Relaxed structures: Ca2Pt2Ge

Films of Ca2Pt2Ge with (100) faces were cut to different thicknesses. Each has the bulk's composition, and bare surfaces. Indices refer to the conventional cell of the ordered crystal (Fdd2). The in-plane lattice was held at the bulk's, and all atoms relaxed.

Ca2Pt2Ge (Fdd2), relaxed in PBEsol:
{"group": "Fdd2", "cell": {"a": 9.704, "b": 15.624, "c": 5.527}, "sites": [["Ca", "16b", 0.0833, 0.2041, 0.9981], ["Ge", "8a", 0, 0, 0.2718], ["Pt", "16b", 0.0885, 0.1267, 0.4997]]}

The (100) surface of Ca2Pt2Ge (Fdd2), 4.9 Å film, relaxed in r2SCAN:
10
Lattice="8.3255 -0.0017 0 -1.8537 5.2391 0 0 0 17.144" pbc="T T F"
Ca 6.062 3.692 6.516
Pt 6.129 0.799 6.727
Ge 2.812 4.124 7.427
Pt 0.479 4.351 8.091
Ca 0.201 1.529 8.215
Ca 4.364 1.529 8.929
Pt 4.641 4.35 9.053
Ge -1.351 4.125 9.717
Pt 1.966 0.8 10.417
Ca 1.9 3.693 10.628

The (100) surface of Ca2Pt2Ge (Fdd2), 4.9 Å film, relaxed in PBEsol:
10
Lattice="8.2865 0.0008 0 -1.8434 5.2101 0 0 0 17.144" pbc="T T F"
Ca 6.061 3.676 6.547
Pt 6.106 0.797 6.764
Ge 2.78 4.096 7.403
Pt 0.47 4.331 8.109
Ca 0.199 1.521 8.233
Ca 4.342 1.522 8.911
Pt 4.613 4.331 9.035
Ge -1.364 4.096 9.741
Pt 1.963 0.797 10.38
Ca 1.917 3.675 10.597

The (100) surface of Ca2Pt2Ge (Fdd2), 7.3 Å film, relaxed in r2SCAN:
15
Lattice="8.3255 -0.0017 0 -1.8537 5.2391 0 0 0 19.5703" pbc="T T F"
Ca 6.135 3.677 6.521
Pt 6.142 0.761 6.716
Ge 2.684 4.147 7.345
Ca 0.332 1.514 8.105
Pt 0.463 4.392 8.214
Ca 4.263 1.587 8.833
Pt 4.573 4.538 8.994
Ge -1.409 3.981 9.785
Pt 1.916 0.65 10.576
Ca 2.159 3.79 10.738
Pt 5.203 3.122 11.357
Ca 7.115 0.967 11.466
Ge 3.63 1.534 12.225
Pt 1.218 1.966 12.854
Ca -0.611 4.238 13.05

The (100) surface of Ca2Pt2Ge (Fdd2), 7.3 Å film, relaxed in PBEsol:
15
Lattice="8.2865 0.0008 0 -1.8434 5.2101 0 0 0 19.5703" pbc="T T F"
Ca 6.124 3.669 6.566
Pt 6.126 0.776 6.766
Ge 2.692 4.131 7.344
Ca 0.344 1.511 8.132
Pt 0.476 4.381 8.221
Ca 4.243 1.583 8.847
Pt 4.576 4.522 9.007
Ge -1.385 3.915 9.785
Pt 1.884 0.639 10.564
Ca 2.149 3.773 10.723
Pt 5.161 3.107 11.35
Ca 7.068 0.959 11.438
Ge 3.596 1.519 12.226
Pt 1.193 1.961 12.805
Ca -0.626 4.211 13.004

The (100) surface of Ca2Pt2Ge (Fdd2), 9.7 Å film, relaxed in r2SCAN:
20
Lattice="8.3255 -0.0017 0 -1.8537 5.2391 0 0 0 21.9966" pbc="T T F"
Ca 6.12 3.679 6.52
Pt 6.161 0.761 6.726
Ge 2.687 4.131 7.331
Ca 0.377 1.541 8.005
Pt 0.48 4.445 8.224
Ca 4.268 1.552 8.847
Pt 4.547 4.492 8.986
Ge -1.423 4.06 9.774
Pt 1.895 0.637 10.63
Ca 2.093 3.692 10.665
Ca 7.182 1.071 11.331
Pt 5.131 3.256 11.366
Ge 3.667 1.44 12.223
Pt 1.311 1.873 13.011
Ca -0.821 4.173 13.149
Pt 5.569 1.824 13.773
Ca 3.613 4.16 13.992
Ge 7.777 1.511 14.665
Pt 1.072 3.381 15.27
Ca 2.884 1.061 15.477

The (100) surface of Ca2Pt2Ge (Fdd2), 9.7 Å film, relaxed in PBEsol:
20
Lattice="8.2865 0.0008 0 -1.8434 5.2101 0 0 0 21.9966" pbc="T T F"
Ca 6.103 3.67 6.577
Pt 6.134 0.772 6.782
Ge 2.682 4.119 7.338
Ca 0.369 1.536 8.062
Pt 0.478 4.432 8.238
Ca 4.249 1.548 8.877
Pt 4.533 4.474 9.011
Ge -1.411 3.992 9.789
Pt 1.869 0.632 10.62
Ca 2.08 3.667 10.663
Ca 7.145 1.063 11.334
Pt 5.091 3.237 11.376
Ge 3.654 1.388 12.208
Pt 1.311 1.868 12.986
Ca -0.816 4.153 13.12
Pt 5.543 1.827 13.758
Ca 3.59 4.141 13.935
Ge 7.747 1.514 14.659
Pt 1.069 3.377 15.215
Ca 2.882 1.065 15.42
